Relaxed surfaces of Li3GdN2 (Ia-3)

Miller indices refer to the conventional cell with roughly a = 10.5 Å. A slab's termination, or an adsorbate's site, needn't be the most stable one. Unless it was free, the lattice is the bulk crystal's, which may come from another functional.

A (111) slab (32 Gd, 96 Li and 64 N atoms), relaxed in r2SCAN:
192
Lattice="14.8631 0 0 7.4316 12.8718 0 0 0 26.5639" pbc="T T F"
Li 2.218 0.761 7.851
Li 8.83 0.758 7.858
Gd 5.522 0.99 7.863
Li 13.095 1.54 7.851
Gd 11.245 4.287 7.863
Li 3.673 4.846 7.858
Li 9.792 7.268 7.858
Gd 5.528 7.595 7.863
Li 6.982 10.57 7.851
Li 14.52 4.161 8.114
Gd 7.432 4.291 8.051
Li 18.863 10.494 8.114
Li 11.207 11.089 8.114
Li 12.804 7.362 8.266
Li 16.949 7.408 8.266
Li 14.836 10.974 8.266
N 7.4 2.095 8.614
N 5.546 5.416 8.614
N 9.349 5.361 8.614
N 14.808 2.174 8.733
N 12.97 5.332 8.689
Li 14.951 6.475 8.742
N 18.624 8.567 8.689
Li 12.995 9.558 8.742
Li 16.643 9.711 8.742
N 20.44 11.737 8.733
N 9.342 11.833 8.733
N 12.995 11.845 8.689
N 3.772 1.914 8.848
N 11.319 2.31 8.848
N 16.817 5.357 8.808
N 11.094 8.501 8.808
N 7.203 8.648 8.848
N 14.863 8.581 8.783
N 16.678 11.886 8.808
Gd 0 0 9.506
Gd 11.171 0.035 9.484
Gd 1.877 3.18 9.484
Gd 9.247 9.656 9.484
Li 9.323 2.686 9.621
Li 5.096 3.455 9.621
Li 7.875 6.731 9.621
Li 3.288 0.047 9.717
Li 7.766 0.059 9.712
Li 13.178 2.824 9.717
Li 3.6 6.117 9.712
Li 10.929 6.696 9.712
Li 5.828 10.001 9.717
Li 7.013 2.072 10.645
Li 9.562 5.038 10.645
Li 5.719 5.762 10.645
Li 16.396 5.76 10.754
Li 11.654 8.665 10.754
Li 16.54 11.319 10.754
Li 4.143 1.789 10.978
Li 11.242 2.694 10.978
Gd 13.085 5.34 11.012
Li 6.909 8.389 10.978
Gd 14.863 8.581 11.015
Gd 18.56 8.662 11.012
Gd 12.945 11.742 11.012
Li 14.812 2.309 11.52
Li 20.321 11.673 11.52
Li 9.457 11.762 11.52
N 5.569 3.211 11.602
N 9.298 3.218 11.602
N 7.428 6.443 11.602
N 0 0 11.812
N 3.669 0.007 11.788
N 7.349 0.05 11.761
N 13.023 3.174 11.788
N 16.673 3.18 11.789
N 11.145 6.34 11.761
N 3.8 6.482 11.761
N 5.603 9.691 11.788
N 9.281 9.714 11.789
N 18.635 12.849 11.789
N 14.903 6.404 11.853
N 12.958 9.636 11.853
N 16.729 9.704 11.853
Li 12.858 1.096 12.03
Li 1.952 1.188 12.03
Li 7.484 10.587 12.03
Gd 7.432 4.291 12.438
Gd 9.293 1.075 12.479
Gd 3.716 4.286 12.479
Gd 9.286 7.511 12.479
Li 5.869 1.437 12.65
Li 10.684 4.364 12.65
Li 15.352 4.48 12.617
Li 5.742 7.07 12.65
Li 11.067 10.208 12.617
Li 18.171 11.055 12.617
Li 16.615 7.13 12.774
Li 12.73 7.79 12.774
Li 15.244 10.824 12.774
Li 14.483 6.339 13.788
Li 16.995 9.373 13.788
Li 13.112 10.032 13.788
Li 16.426 2.853 13.913
Li 11.556 6.107 13.945
Li 18.659 6.954 13.945
Li 9.121 10.092 13.913
Li 14.374 12.682 13.945
Li 19.043 12.799 13.913
Gd 0 0 14.125
Gd 3.716 0.004 14.084
Gd 13.002 3.216 14.084
Gd 5.577 9.652 14.084
Li 5.479 3.102 14.533
Li 9.437 3.194 14.533
Li 7.378 6.576 14.533
N 12.997 7.459 14.709
N 16.768 7.526 14.709
N 14.824 10.759 14.709
N 5.622 1.11 14.774
N 9.273 1.117 14.775
N 14.946 4.24 14.803
N 3.762 4.283 14.775
N 7.432 4.291 14.752
N 11.091 4.314 14.774
N 5.582 7.449 14.774
N 9.26 7.472 14.775
N 11.062 10.68 14.803
N 18.581 10.824 14.803
N 1.862 1.079 14.961
N 12.997 1.073 14.961
Li 7.483 1.982 15.042
Li 5.406 5.401 15.042
Li 9.405 5.49 15.042
N 7.435 10.719 14.961
Gd 14.863 8.581 15.548
Li 11.054 1.597 15.585
Li 3.287 2.501 15.585
Gd 16.782 5.42 15.551
Gd 11.166 8.5 15.551
Li 7.954 8.775 15.585
Gd 16.641 11.823 15.551
Li 13.186 5.843 15.809
Li 18.073 8.498 15.809
Li 13.33 11.402 15.809
Li 15.282 2.219 15.918
Li 9.144 11.4 15.918
Li 20.164 12.125 15.918
Li 9.117 1.468 16.845
Li 4.144 4.242 16.845
Li 9.033 7.162 16.845
Li 2.335 0.835 16.943
Li 12.973 1.605 16.943
Li 14.53 4.233 16.851
Li 6.987 10.432 16.943
Li 18.795 10.467 16.851
Li 11.264 11.044 16.851
Gd 5.555 1.11 17.079
Gd 7.432 4.291 17.057
Gd 11.124 4.256 17.079
Gd 5.615 7.506 17.079
N 10.975 1.981 17.715
N 3.66 2.376 17.715
N 7.66 8.514 17.715
N 7.487 2.117 17.83
N 5.521 5.33 17.83
N 13.049 5.277 17.755
N 9.287 5.426 17.83
Li 13.083 7.451 17.821
Li 16.732 7.604 17.821
N 14.863 8.581 17.781
N 18.632 8.662 17.755
Li 14.775 10.688 17.821
N 12.909 11.805 17.755
N 14.895 2.195 17.949
N 16.73 5.317 17.874
N 11.103 8.597 17.874
N 9.316 11.747 17.949
N 16.757 11.83 17.874
N 20.378 11.802 17.949
Li 14.89 6.189 18.297
Li 12.778 9.754 18.297
Li 16.921 9.8 18.297
Li 7.777 0.13 18.448
Li 3.656 6.071 18.448
Li 10.862 6.67 18.448
Gd 0 0 18.513
Gd 11.05 0.004 18.7
Li 9.2 2.751 18.713
Gd 1.91 3.3 18.7
Li 5.214 3.529 18.713
Li 13.466 3.534 18.705
Li 7.881 6.592 18.713
Gd 9.334 9.568 18.7
Li 19.933 9.895 18.705
Li 11.19 12.315 18.705

A (110) slab (16 Gd, 48 Li and 32 N atoms), relaxed in r2SCAN with the first 39 atoms held:
96
Lattice="9.1018 0 0 -3.0339 8.5812 0 0 0 29.1588" pbc="T T F"
Li -0.787 2.64 11.798
N -2.995 8.554 11.823
Li 3.821 1.651 11.943
N 6.068 2.145 11.87
N 2.995 4.318 11.918
Gd 5.297 4.324 11.87
N 0 6.436 11.87
Gd 3.804 8.548 11.87
Li 0.923 4.379 12.335
Li -2.246 6.746 12.262
Li -1.041 5.089 13.419
Li 2.751 3.212 13.573
Li 3.317 5.495 13.645
Gd 0.77 1.089 13.699
N 3.073 1.127 13.728
N -0.039 3.245 13.681
N 6.107 5.418 13.728
Li 7.109 2.813 13.811
Gd 0.77 7.525 13.757
N 3.073 7.481 13.776
Li 5.145 1.519 13.883
Li 5.145 7.151 14.037
Li 6.855 0.184 15.122
Li -1.993 6.567 15.194
Li 3.317 2.008 15.513
N 6.107 2.118 15.538
N 0 0 15.586
Gd 0.723 4.291 15.586
N 3.034 4.291 15.586
Gd 5.345 4.291 15.586
N -0.039 6.463 15.633
Li 2.751 6.573 15.658
Li 8.061 2.015 15.978
Li -0.787 8.397 16.05
Li 0.923 1.43 17.135
Li 0.923 7.062 17.289
N 2.995 1.1 17.396
Gd 5.297 1.056 17.415
Li -1.041 5.768 17.361
Li 1.047 4.975 7.417
Li 4.097 3.212 7.587
Gd 3.844 8.541 8.048
Gd 2.288 0.128 8.076
N 2.798 4.502 8.241
Li 6.548 6.592 8.215
N 6.241 2.04 8.313
N 0.002 6.645 8.297
Li -0.65 2.235 8.35
N -3.011 8.57 8.401
Li 6.083 3.942 8.602
Li 1.997 6.324 8.717
Li 4.082 5.61 9.392
Li 4.955 1.415 9.726
N 6.083 5.395 9.882
N 3.072 7.529 9.908
N 2.988 1.013 9.975
N -0.088 3.121 10.046
Gd 2.204 3.232 9.997
Gd -0.732 5.329 10.007
Li 6.985 2.521 10.095
Li 5.711 7.386 10.145
Li 0.336 1.051 10.175
Li 0.97 7.775 10.203
Li 2.331 6.12 11.414
Li -0.943 8.446 11.359
N 2.987 7.445 17.393
N -0.014 3.177 17.461
Li 3.36 5.268 17.466
N 6.078 5.36 17.45
Gd 5.274 7.508 17.456
Li 2.741 3.048 17.628
Li 7.09 3.502 17.788
Li 8.299 1.874 18.955
Li 5.14 4.338 18.987
Li 2.705 6.618 19.135
Li 6.829 5.888 19.245
Gd 2.188 0.023 19.319
N 6.171 2.235 19.264
N 3.074 4.383 19.326
Gd 0.727 4.238 19.36
N -0.227 6.347 19.401
N 5.915 8.552 19.401
Li 6.789 0.17 19.775
Li 4.005 2.317 19.837
Li 1.07 7.127 20.708
Li 5.272 7.209 20.678
N 5.918 5.216 20.919
N 3.221 0.938 21.035
Li -0.036 1.067 20.991
N -0.127 2.967 21.028
N 3.092 7.253 20.972
Gd 6.757 3.124 21.185
Li -1.298 5.914 21.174
Gd 3.68 5.187 21.324
Li 4.96 0.292 21.595
Li 1.892 2.263 21.559
